Relaxed structures from a DFT study of Co substituting for Si at the coincidence interface of B20 CoSi(001) with O-terminated α-quartz SiO2(0001)

They can include metastable forms and reference structures, such as a clean host or a free molecule. Learned potentials proposed many of the starting structures, and made any amorphous part.

A periodic cell (Co82O84Si115, net moment 27.2 μB), relaxed in r2SCAN with the first 53 atoms held:
281
Lattice="8.7644 0 0 -4.3822 17.5288 0 0.4487 0.4788 22.386" pbc="T T T"
Si 4.961 2.106 0.055
Si 5.24 7.024 0.192
Co 1.742 8.999 0.379
Si 0.798 11.449 0.407
Si 0.875 2.585 0.453
Si -3.545 15.672 0.505
Si 0.904 15.664 0.513
Co 1.72 0.313 0.612
Co 6.08 4.742 0.554
Co 1.71 4.808 0.555
Si 0.775 6.864 0.585
Co 6.117 9.206 0.722
Co 1.696 13.531 0.729
Co 6.09 0.322 0.773
Co -2.66 13.545 0.801
Si -0.496 4.602 1.247
Si 8.269 0.207 1.279
Si -0.508 8.976 1.32
Si 3.877 13.313 1.329
Si 3.868 0.141 1.441
Co 3.057 2.437 1.383
Si 3.843 4.599 1.356
Co -1.408 6.84 1.446
Co 3.075 6.915 1.446
Si 3.875 9.056 1.356
Co -1.292 11.284 1.366
Si -0.504 13.457 1.439
Co 7.423 2.461 1.516
Co 2.893 11.208 1.535
Co -1.381 15.606 1.588
Co 3.031 15.618 1.562
Si 5.923 9.866 20.24
Si 1.779 1.91 20.289
Si 1.935 6.838 20.293
Si 1.665 12.05 20.29
Si -2.712 14.77 20.303
Si 1.408 17.558 20.334
Si 5.902 5.007 20.362
O 5.599 11.293 20.96
O 2.257 5.487 21.055
O 2.32 0.68 21.152
O 5.605 1.396 21.216
O 0.958 2.953 21.24
O -2.026 13.551 21.185
O 5.63 6.295 21.336
O 5.339 15.816 21.296
O 1.158 16.252 21.252
O 1.503 8 21.426
O 6.083 8.739 21.401
O 1.635 10.843 21.438
O 1.351 13.187 21.415
O 6.093 3.86 21.544
Si -2.283 12.115 22.076
Co 0.815 1.57 2.697
Co 5.183 1.579 2.746
Si 1.698 3.805 2.694
Si 6.033 3.773 2.68
Co 0.805 5.939 2.732
Co 5.164 5.913 2.717
Si 6.022 8.144 2.743
Si 1.683 8.173 2.717
Co 0.765 10.274 2.671
Co 5.169 10.324 2.8
Si -2.743 12.499 2.764
Si 1.662 12.556 2.799
Co 5.151 14.692 2.808
Si 1.694 16.94 2.807
Si -2.719 16.951 2.777
Co 0.79 14.704 2.851
Si -1.344 5.96 3.53
Si -1.37 10.347 3.532
Si 3.042 1.597 3.557
Si 7.434 1.587 3.57
Co -0.432 3.715 3.642
Co 3.937 3.717 3.626
Si 3.037 5.972 3.555
Si 3.028 10.34 3.592
Si -1.356 14.743 3.638
Si 3.042 14.739 3.63
Co -0.454 8.111 3.673
Co 3.932 8.105 3.653
Co -0.454 12.453 3.69
Co 3.915 12.479 3.71
Co -0.425 16.882 3.706
Co 3.947 16.888 3.683
Co 1.731 0.293 4.921
Co 6.125 0.292 4.943
Co 1.736 4.638 4.889
Co 6.125 4.639 4.863
Co 6.106 9.037 4.908
Co 1.704 9.059 4.914
Co -2.643 13.392 4.923
Si 0.873 2.411 4.968
Si 5.23 2.404 4.96
Si 0.854 6.775 4.958
Si 5.219 6.763 4.95
Si 0.834 11.161 5.016
Si 5.238 11.166 5.002
Co 1.743 13.4 4.952
Si -3.537 15.562 5.015
Si 0.867 15.573 5.052
Si 3.85 0.219 5.847
Si 8.249 0.216 5.832
Co 3.013 2.427 5.845
Co 7.357 2.468 5.805
Si -0.511 4.601 5.759
Si 3.857 4.579 5.768
Co -1.424 6.822 5.79
Co 2.979 6.821 5.822
Si 3.833 8.948 5.795
Si -0.561 9.002 5.832
Si -0.479 13.399 5.793
Si 3.872 13.371 5.833
Co -1.393 15.648 5.824
Co -1.384 11.245 5.879
Co 2.944 11.232 5.878
Co 2.989 15.629 5.866
Co 0.784 1.542 7.1
Co 5.209 1.505 7.089
Si 1.686 3.734 7.144
Co 0.821 5.889 7.087
Co 5.191 5.88 7.069
Co 0.764 10.278 7.15
Co 5.109 10.251 7.105
Co 5.17 14.7 7.143
Si 6.084 3.723 7.216
Si 1.668 8.133 7.17
Si 6.071 8.168 7.165
Si -2.705 12.485 7.231
Co 0.862 14.713 7.185
Si -2.713 16.937 7.231
Si 1.675 16.948 7.339
Si 1.694 12.522 7.363
Si -1.373 14.681 7.8
Si 7.407 1.534 7.972
Co 3.931 3.714 7.968
Co -0.427 3.776 7.963
Si 3.023 5.935 7.954
Si 7.446 5.974 7.961
Co -0.459 8.06 7.953
Si 2.982 10.313 7.999
Co 3.931 12.465 8.001
Co -0.442 12.669 7.99
Si 3.023 14.709 7.96
Si 3.147 1.583 8.054
Co 3.876 8.054 8.067
Co 3.908 16.933 8.09
Co -0.5 16.825 8.246
Co -1.407 10.66 8.507
Co 1.71 0.429 9.274
Co 1.702 4.616 9.3
Co 6.147 4.691 9.256
Co 6.026 8.926 9.255
Co -2.71 13.443 9.319
Si 5.277 6.772 9.373
Co 1.731 8.946 9.379
Si 5.239 11.085 9.424
Si 0.697 2.425 9.534
Si 0.807 6.795 9.455
Co 0.78 11.281 9.532
Co 1.776 16.004 9.466
Co 5.483 0.847 9.641
Co 2.023 13.414 9.588
Si -2.491 15.747 9.642
Co -0.235 14.536 9.757
Co 7.168 2.661 9.853
Si 4.016 4.706 9.944
Co 4.134 15.131 9.852
Si -0.515 9.066 9.954
Co -1.333 6.951 10.149
Co 3.034 11.079 10.07
Co 3.036 2.493 10.225
Si -0.508 4.715 10.208
Si 3.979 8.995 10.204
Si 3.28 17.681 10.204
Co 2.945 6.679 10.25
Si -1.09 12.346 10.355
Si -0.815 17.649 10.525
Si 4.156 12.957 10.582
Si 1.667 14.785 11.319
Si 5.715 2.157 11.426
Si 1.626 10.001 11.443
Si 1.875 5.108 11.451
O 3.974 8.001 11.618
O 3.832 17.694 11.778
O 0.193 4.935 11.929
O 4.276 2.817 11.998
O 7.093 6.774 12.021
O -1.351 12.061 11.964
O 0.19 14.855 12.089
O -1.116 17.069 12.06
O 0.123 9.965 12.169
O 4.389 12.86 12.217
O 2.641 14.793 12.63
O 6.497 1.859 12.845
O 2.519 4.535 12.833
O 2.44 9.647 12.838
Si -0.708 5.972 12.965
Si 7.862 0.998 13.127
Si 3.585 8.549 13.121
Si -0.605 11.124 13.053
Si -0.464 15.984 13.077
Si 3.672 13.767 13.339
Si 3.639 3.495 13.355
O 0.334 1.939 13.606
O 0.446 6.838 13.694
O 4.838 9.244 13.824
O 0.454 12.018 13.878
O 7.346 4.989 14.029
O 3.01 7.358 14.042
O 0.622 16.775 13.956
O 4.773 4.28 14.148
O -1.572 10.35 14.057
O 4.756 14.676 14.072
O -1.473 15.209 14.055
O 2.906 2.345 14.2
O 3.133 17.522 14.341
O 2.928 12.803 14.389
Si 1.434 2.005 14.804
Si 1.607 7.032 14.796
Si 6.021 9.601 14.851
Si 6.131 4.54 14.986
Si 1.572 12.226 15.03
Si -2.674 14.618 14.953
Si 1.764 17.06 15.061
O 1.502 0.556 15.488
O 6.549 8.235 15.54
O -2.4 13.103 15.466
O 1.799 5.68 15.635
O 6.539 3.173 15.729
O 1.926 10.812 15.712
O 1.204 8.258 15.761
O 2.094 15.691 15.84
O 1.085 3.146 15.892
O 5.822 5.719 16.041
O 5.514 10.627 15.993
O 5.628 0.698 16.059
O 1.028 13.281 16.135
O -2.928 15.531 16.247
Si 1.474 9.579 16.64
Si 5.873 12.073 16.625
Si 1.416 4.516 16.686
Si 6.102 7.172 16.68
Si -3 17.064 16.731
Si 5.996 2.091 16.806
Si 1.469 14.647 16.899
O 4.726 7.684 17.35
O 4.518 12.591 17.331
O 0.102 9.983 17.386
O 4.687 2.693 17.525
O 0.079 4.919 17.497
O 4.359 17.252 17.508
O 0.163 15.318 17.556
O 2.687 4.383 17.667
O 2.647 9.3 17.706
O -1.691 11.919 17.707
O -1.699 17.288 17.655
O 7.282 7.046 17.777
O 7.181 1.849 17.868
O 2.607 14.314 18
Si 3.819 8.468 18.426
Si -0.629 10.948 18.445
Si 3.783 3.575 18.534
Si 3.783 13.353 18.55
Si -0.667 16.362 18.48
Si 8.167 0.79 18.591
Si -0.53 5.982 18.552
O 0.698 1.552 19.135
O 0.353 17.433 19.126
O 4.738 9.534 19.223
O 0.466 11.852 19.227
O 4.754 4.632 19.315
O 0.67 6.772 19.264
O 4.906 14.185 19.336
O 3.2 7.418 19.464
O -1.421 10.001 19.49
O 3.062 12.26 19.523
O -1.503 15.441 19.5
O 3.051 2.633 19.588
O 7.314 5.186 19.622
O 2.917 17.567 19.731

A periodic cell (Co82O84Si115, net moment 26.5 μB), relaxed in r2SCAN with the first 53 atoms held:
281
Lattice="8.7644 0 0 -4.3822 17.5288 0 0.4487 0.4788 22.386" pbc="T T T"
Si 4.961 2.106 0.055
Si 5.24 7.024 0.192
Co 1.742 8.999 0.379
Si 0.798 11.449 0.407
Si 0.875 2.585 0.453
Si -3.545 15.672 0.505
Si 0.904 15.664 0.513
Co 1.72 0.313 0.612
Co 6.08 4.742 0.554
Co 1.71 4.808 0.555
Si 0.775 6.864 0.585
Co 6.117 9.206 0.722
Co 1.696 13.531 0.729
Co 6.09 0.322 0.773
Co -2.66 13.545 0.801
Si -0.496 4.602 1.247
Si 8.269 0.207 1.279
Si -0.508 8.976 1.32
Si 3.877 13.313 1.329
Si 3.868 0.141 1.441
Co 3.057 2.437 1.383
Si 3.843 4.599 1.356
Co -1.408 6.84 1.446
Co 3.075 6.915 1.446
Si 3.875 9.056 1.356
Co -1.292 11.284 1.366
Si -0.504 13.457 1.439
Co 7.423 2.461 1.516
Co 2.893 11.208 1.535
Co -1.381 15.606 1.588
Co 3.031 15.618 1.562
Si 5.923 9.866 20.24
Si 1.779 1.91 20.289
Si 1.935 6.838 20.293
Si 1.665 12.05 20.29
Si -2.712 14.77 20.303
Si 1.408 17.558 20.334
Si 5.902 5.007 20.362
O 5.599 11.293 20.96
O 2.257 5.487 21.055
O 2.32 0.68 21.152
O 5.605 1.396 21.216
O 0.958 2.953 21.24
O -2.026 13.551 21.185
O 5.63 6.295 21.336
O 5.339 15.816 21.296
O 1.158 16.252 21.252
O 1.503 8 21.426
O 6.083 8.739 21.401
O 1.635 10.843 21.438
O 1.351 13.187 21.415
O 6.093 3.86 21.544
Si -2.283 12.115 22.076
Co 0.812 1.558 2.698
Si 1.702 3.8 2.69
Si 6.031 3.77 2.678
Co 0.806 5.928 2.727
Co 5.17 5.915 2.713
Si 6.024 8.149 2.742
Si 1.685 8.174 2.703
Co 0.767 10.276 2.668
Co 5.181 1.569 2.756
Co 5.173 10.335 2.791
Si -2.742 12.512 2.773
Si 1.651 12.557 2.796
Co 5.145 14.706 2.802
Si -2.725 16.943 2.786
Si 1.68 16.927 2.805
Co 0.783 14.709 2.856
Si -1.339 5.96 3.531
Si 3.042 5.972 3.548
Si -1.37 10.35 3.535
Si 3.035 1.591 3.56
Si 7.435 1.588 3.568
Co -0.421 3.711 3.638
Co 3.933 3.714 3.616
Co -0.44 8.109 3.632
Co 3.926 8.103 3.641
Si 3.029 10.339 3.582
Si 3.032 14.728 3.623
Co -0.45 12.47 3.683
Co 3.893 12.478 3.707
Si -1.366 14.733 3.651
Co -0.437 16.877 3.717
Co 3.927 16.873 3.714
Co 6.129 4.625 4.85
Co 1.729 0.278 4.932
Co 6.136 0.278 4.937
Co 1.736 4.641 4.877
Si 0.858 6.774 4.943
Si 5.236 6.764 4.939
Co 1.71 9.047 4.89
Co 6.09 9.015 4.896
Co -2.675 13.404 4.937
Si 0.874 2.404 4.965
Si 5.234 2.41 4.953
Si 0.822 11.154 4.987
Si 5.238 11.165 4.987
Co 1.729 13.417 4.972
Si -3.532 15.559 5.025
Si 0.83 15.558 5.064
Si -0.505 4.614 5.748
Si 8.257 0.217 5.848
Co 3.011 2.443 5.828
Co 7.362 2.47 5.807
Si 3.868 4.592 5.75
Co -1.388 6.822 5.778
Co 2.99 6.827 5.804
Si -0.548 8.981 5.763
Si 3.849 8.954 5.776
Si 3.86 13.349 5.832
Si -0.543 13.364 5.832
Si 3.837 0.211 5.855
Co -1.394 11.213 5.851
Co 2.932 11.227 5.86
Co -1.409 15.638 5.88
Co 2.946 15.647 5.914
Co 5.206 1.516 7.064
Co 0.758 1.552 7.103
Si 1.69 3.76 7.125
Co 0.828 5.912 7.087
Co 5.19 5.896 7.07
Si 6.043 8.129 7.112
Co 0.807 10.234 7.093
Co 5.129 10.272 7.096
Co 5.104 14.695 7.141
Si 6.084 3.739 7.206
Si 1.686 8.119 7.163
Si -2.741 12.531 7.187
Co 0.801 14.652 7.186
Si -2.722 16.924 7.311
Si 1.651 12.467 7.395
Si 1.664 16.949 7.356
Co -0.422 3.793 7.944
Si 3.037 5.953 7.945
Si 7.457 5.992 7.941
Si -1.455 14.692 7.912
Si 3.159 1.634 8.01
Si 7.379 1.577 7.979
Co 3.935 3.749 7.953
Co -0.459 8.097 7.955
Si 2.989 10.28 7.961
Si -1.276 10.394 8.024
Co 3.904 12.431 7.992
Si 2.985 14.663 7.988
Co 3.89 8.071 8.058
Co -0.538 12.58 8.067
Co -0.469 16.836 8.21
Co 3.908 16.923 8.156
Co 6.177 4.719 9.238
Co 6.113 9.044 9.174
Co 1.746 0.574 9.274
Co 1.711 4.647 9.291
Si 5.307 6.815 9.344
Co -2.783 13.324 9.345
Co 1.726 8.935 9.382
Si 0.726 2.51 9.544
Si 0.816 6.81 9.457
Co 0.613 11.124 9.53
Si 5.209 11.1 9.46
Co -2.602 15.79 9.54
Co 1.683 15.937 9.512
Co 5.746 0.676 9.612
Co 1.933 13.368 9.582
Co -0.273 14.517 9.795
Co 7.23 2.68 9.887
Si 4.055 4.741 9.932
Co 4.014 15.106 9.901
Si -0.541 9.1 10.031
Co 2.926 11.081 10.008
Co -1.329 6.982 10.15
Si 8.191 0.394 10.243
Co 3.075 2.549 10.21
Si -0.495 4.737 10.212
Co 2.972 6.705 10.236
Si 3.999 9.046 10.159
Si -1.105 12.364 10.435
Si -0.748 17.521 10.436
Si 4.074 12.922 10.608
Si 5.786 2.064 11.41
Si 1.924 5.12 11.441
Si 1.631 14.666 11.366
Si 1.624 10.033 11.468
O 4.033 8.068 11.579
O 0.241 4.963 11.925
O 3.994 17.691 11.875
O 4.317 2.714 11.964
O 7.123 6.778 12.024
O -1.328 12.072 12.049
O -1.047 17.064 12.02
O 4.298 12.747 12.24
O 0.178 14.813 12.151
O 0.178 9.965 12.292
O 2.639 14.741 12.646
O 2.588 4.501 12.793
O 2.529 9.72 12.818
O 6.541 1.802 12.851
Si -0.66 5.992 12.966
Si 3.652 8.602 13.093
Si -0.551 11.15 13.129
Si -0.433 16.008 13.088
Si 7.927 1 13.187
Si 3.704 3.451 13.308
Si 3.693 13.736 13.357
O 0.353 1.998 13.662
O 0.498 6.866 13.675
O 4.923 9.273 13.79
O 0.524 12.072 13.903
O 0.681 16.801 13.934
O 7.41 5.014 14.048
O 3.054 7.414 14.01
O 4.834 14.662 13.972
O 4.855 4.253 14.065
O -1.434 15.288 14.118
O 2.957 2.345 14.201
O -1.501 10.4 14.168
O 3.189 17.526 14.399
O 2.987 12.855 14.501
Si 1.486 2.039 14.826
Si 1.658 7.071 14.775
Si 6.051 9.632 14.877
Si -2.659 14.646 14.944
Si 6.167 4.551 14.964
Si 1.614 12.256 15.083
Si 1.79 17.076 15.073
O 1.536 0.588 15.505
O -2.39 13.135 15.481
O 1.852 5.723 15.624
O 6.554 8.259 15.568
O 6.558 3.197 15.738
O 1.234 8.287 15.744
O 1.956 10.832 15.745
O 1.154 3.186 15.908
O 2.091 15.703 15.857
O 5.807 5.737 15.998
O 5.489 10.654 15.997
O 5.64 0.72 16.059
O 1.034 13.288 16.188
O -2.998 15.554 16.223
Si 5.867 12.098 16.628
Si 1.45 4.57 16.683
Si 6.088 7.174 16.676
Si 1.481 9.592 16.651
Si -3.019 17.081 16.727
Si 5.994 2.116 16.807
Si 1.47 14.668 16.926
O 4.706 7.68 17.34
O 4.511 12.618 17.33
O 0.097 9.99 17.378
O 4.672 2.716 17.504
O 0.094 4.961 17.47
O 4.335 17.289 17.488
O 0.156 15.335 17.565
O 2.699 4.444 17.692
O 2.632 9.299 17.735
O -1.699 11.925 17.712
O -1.726 17.273 17.669
O 7.254 7.037 17.787
O 7.16 1.879 17.893
O 2.605 14.346 18.032
Si 3.816 8.464 18.43
Si -0.634 10.953 18.443
Si 3.778 3.59 18.533
Si -0.677 16.37 18.492
Si 8.154 0.81 18.592
Si -0.534 5.989 18.551
Si 3.778 13.367 18.556
O 0.692 1.555 19.141
O 0.342 17.445 19.133
O 4.742 9.528 19.221
O 0.466 11.851 19.227
O 4.756 4.631 19.32
O 0.663 6.78 19.269
O 4.908 14.19 19.338
O 3.206 7.412 19.47
O -1.422 10.003 19.489
O 3.06 12.265 19.521
O -1.496 15.44 19.514
O 3.043 2.635 19.573
O 7.317 5.177 19.618
O 2.913 17.566 19.726

A periodic cell (Co82O84Si115, net moment 23.5 μB), relaxed in r2SCAN with the first 53 atoms held:
281
Lattice="8.7644 0 0 -4.3822 17.5288 0 0.4487 0.4788 22.386" pbc="T T T"
Si 4.961 2.106 0.055
Si 5.24 7.024 0.192
Co 1.742 8.999 0.379
Si 0.798 11.449 0.407
Si 0.875 2.585 0.453
Si -3.545 15.672 0.505
Si 0.904 15.664 0.513
Co 1.72 0.313 0.612
Co 6.08 4.742 0.554
Co 1.71 4.808 0.555
Si 0.775 6.864 0.585
Co 6.117 9.206 0.722
Co 1.696 13.531 0.729
Co 6.09 0.322 0.773
Co -2.66 13.545 0.801
Si -0.496 4.602 1.247
Si 8.269 0.207 1.279
Si -0.508 8.976 1.32
Si 3.877 13.313 1.329
Si 3.868 0.141 1.441
Co 3.057 2.437 1.383
Si 3.843 4.599 1.356
Co -1.408 6.84 1.446
Co 3.075 6.915 1.446
Si 3.875 9.056 1.356
Co -1.292 11.284 1.366
Si -0.504 13.457 1.439
Co 7.423 2.461 1.516
Co 2.893 11.208 1.535
Co -1.381 15.606 1.588
Co 3.031 15.618 1.562
Si 5.923 9.866 20.24
Si 1.779 1.91 20.289
Si 1.935 6.838 20.293
Si 1.665 12.05 20.29
Si -2.712 14.77 20.303
Si 1.408 17.558 20.334
Si 5.902 5.007 20.362
O 5.599 11.293 20.96
O 2.257 5.487 21.055
O 2.32 0.68 21.152
O 5.605 1.396 21.216
O 0.958 2.953 21.24
O -2.026 13.551 21.185
O 5.63 6.295 21.336
O 5.339 15.816 21.296
O 1.158 16.252 21.252
O 1.503 8 21.426
O 6.083 8.739 21.401
O 1.635 10.843 21.438
O 1.351 13.187 21.415
O 6.093 3.86 21.544
Si -2.283 12.115 22.076
Co 0.815 1.568 2.695
Co 5.181 1.574 2.747
Si 1.701 3.797 2.693
Si 6.033 3.77 2.684
Co 0.802 5.921 2.733
Co 5.17 5.914 2.716
Si 6.026 8.147 2.746
Si 1.685 8.168 2.708
Co 0.769 10.273 2.67
Co 5.173 10.33 2.79
Si -2.738 12.509 2.774
Si 1.655 12.557 2.796
Co 5.145 14.695 2.799
Si -2.724 16.946 2.779
Si 1.689 16.934 2.81
Co 0.789 14.711 2.851
Si -1.34 5.959 3.54
Si -1.37 10.343 3.536
Si 3.038 1.59 3.558
Si 7.433 1.579 3.569
Co -0.423 3.711 3.647
Co 3.931 3.712 3.622
Si 3.041 5.967 3.553
Co -0.439 8.1 3.636
Co 3.926 8.098 3.648
Si 3.032 10.34 3.584
Si -1.362 14.73 3.643
Si 3.034 14.735 3.631
Co -0.454 12.464 3.669
Co 3.908 12.477 3.708
Co -0.432 16.874 3.71
Co 3.94 16.884 3.678
Co 1.727 0.279 4.921
Co 6.116 0.285 4.947
Co 1.735 4.632 4.884
Co 6.127 4.626 4.855
Si 5.244 6.763 4.947
Co 1.714 9.044 4.892
Co 6.091 9.012 4.902
Co -2.676 13.411 4.938
Si 0.875 2.4 4.967
Si 5.231 2.404 4.955
Si 0.849 6.762 4.96
Si 0.83 11.157 4.981
Si 5.24 11.163 4.989
Co 1.724 13.393 4.955
Si -3.55 15.559 5.017
Si 0.845 15.557 5.063
Si 3.838 0.208 5.848
Si 8.244 0.198 5.829
Co 3.011 2.428 5.842
Co 7.358 2.458 5.807
Si -0.513 4.602 5.77
Si 3.864 4.579 5.764
Co -1.383 6.806 5.816
Co 2.983 6.827 5.803
Si -0.548 8.968 5.769
Si 3.851 8.956 5.782
Co -1.391 11.212 5.84
Si -0.515 13.358 5.809
Si 3.855 13.37 5.832
Co -1.408 15.63 5.846
Co 2.935 11.233 5.867
Co 2.973 15.617 5.875
Co 0.77 1.532 7.096
Co 5.205 1.495 7.082
Co 0.826 5.887 7.108
Co 5.181 5.898 7.065
Si 6.046 8.125 7.118
Co 0.809 10.23 7.089
Co 5.127 10.282 7.102
Si 1.687 3.726 7.157
Si 6.076 3.737 7.187
Si 1.683 8.111 7.174
Si -2.743 12.525 7.19
Co 0.804 14.675 7.193
Co 5.145 14.707 7.167
Si -2.725 16.941 7.234
Si 1.648 16.925 7.338
Si 1.642 12.481 7.388
Si -1.405 14.64 7.825
Si 3.048 5.96 7.937
Si 7.4 1.496 7.962
Si 3.144 1.584 8.049
Co 3.946 3.705 7.952
Co -0.452 3.755 7.95
Co -0.455 8.094 7.97
Si 2.983 10.283 7.967
Si -1.281 10.401 8.004
Co 3.902 12.461 8.001
Co -0.554 12.562 8.031
Si 2.969 14.677 7.953
Si -1.264 5.96 8.063
Co 3.89 8.087 8.052
Co 3.898 16.908 8.107
Co -0.531 16.81 8.251
Co 6.1 4.702 9.208
Co 6.11 9.063 9.167
Co 1.68 0.469 9.273
Co 1.813 4.641 9.269
Si 5.291 6.813 9.328
Co 1.703 8.926 9.391
Co -2.74 13.389 9.353
Si 0.717 2.525 9.547
Si 0.787 6.74 9.471
Co 0.65 11.143 9.519
Si 5.213 11.119 9.456
Co 1.732 15.974 9.454
Co 5.438 0.839 9.636
Co 1.938 13.383 9.586
Si -2.593 15.755 9.611
Co 7.077 2.667 9.797
Co -0.269 14.528 9.774
Co 4.063 15.067 9.849
Si 4.019 4.735 9.941
Si -0.548 9.17 10.016
Co 2.942 11.076 10.009
Co 3.067 2.491 10.21
Co -0.494 4.654 10.23
Co 2.974 6.736 10.227
Co -1.379 7.083 10.213
Si 3.999 9.045 10.165
Si 3.186 17.592 10.203
Si -1.054 12.366 10.413
Si -0.863 17.644 10.525
Si 4.059 12.921 10.599
Si 1.654 14.77 11.32
Si 5.696 2.128 11.419
Si 1.894 5.163 11.452
Si 1.617 10.046 11.469
O 4.037 8.085 11.595
O 3.818 17.71 11.738
O 4.273 2.782 12.002
O 7.136 6.759 12.014
O -1.313 12.096 12.026
O 0.329 5.025 12.054
O 0.185 14.88 12.097
O -1.147 17.071 12.065
O 4.317 12.805 12.228
O 0.171 9.981 12.293
O 2.638 14.792 12.626
O 6.521 1.88 12.821
O 2.659 4.624 12.789
O 2.523 9.747 12.819
Si -0.635 6.009 12.99
Si 7.878 1.009 13.102
Si 3.63 8.614 13.103
Si -0.566 11.165 13.123
Si -0.457 16.013 13.085
Si 3.683 3.523 13.347
Si 3.679 13.778 13.342
O 0.353 1.944 13.577
O 0.404 6.979 13.762
O 4.893 9.267 13.827
O 0.497 12.079 13.92
O 0.639 16.827 13.932
O 3.007 7.426 14
O 4.816 14.691 13.988
O 4.846 4.263 14.137
O 7.393 5.036 14.052
O -1.541 10.417 14.139
O -1.427 15.241 14.102
O 2.904 2.41 14.199
O 3.152 17.533 14.318
O 2.964 12.877 14.463
Si 1.436 2.05 14.791
Si 1.628 7.097 14.8
Si 6.041 9.641 14.887
Si -2.666 14.647 14.944
Si 6.178 4.573 14.996
Si 1.778 17.095 15.047
Si 1.608 12.272 15.078
O 1.516 0.609 15.494
O -2.407 13.138 15.482
O 1.826 5.719 15.603
O 6.566 8.279 15.582
O 1.968 10.853 15.745
O 6.588 3.22 15.764
O 1.272 8.295 15.813
O 2.086 15.724 15.836
O 1.064 3.198 15.864
O 5.657 0.743 16.04
O 5.822 5.757 16.034
O 5.491 10.66 16.015
O 1.041 13.308 16.186
O -2.976 15.572 16.217
Si 5.855 12.109 16.638
Si 1.415 4.565 16.659
Si 6.086 7.202 16.694
Si 1.49 9.63 16.675
Si -3.018 17.101 16.719
Si 6.004 2.13 16.811
Si 1.472 14.692 16.915
O 4.69 7.717 17.327
O 4.493 12.634 17.323
O 0.089 10.034 17.367
O 4.674 2.722 17.5
O 0.075 4.984 17.46
O 4.333 17.295 17.48
O 0.154 15.357 17.552
O 2.671 4.406 17.66
O -1.718 11.952 17.732
O -1.726 17.296 17.663
O 7.238 7.069 17.821
O 2.624 9.359 17.782
O 7.155 1.878 17.908
O 2.606 14.376 18.025
Si 3.804 8.484 18.435
Si -0.645 10.974 18.448
Si 3.77 3.592 18.523
Si -0.683 16.383 18.487
Si 8.153 0.806 18.594
Si -0.544 6.002 18.554
Si 3.769 13.384 18.552
O 0.691 1.55 19.144
O 0.338 17.451 19.136
O 4.739 9.531 19.232
O 0.456 11.864 19.237
O 4.747 4.635 19.318
O 0.66 6.78 19.276
O 4.905 14.193 19.34
O 3.199 7.412 19.459
O -1.425 10.007 19.484
O 3.052 12.277 19.512
O -1.504 15.444 19.502
O 3.04 2.638 19.571
O 7.315 5.175 19.616
O 2.914 17.558 19.726
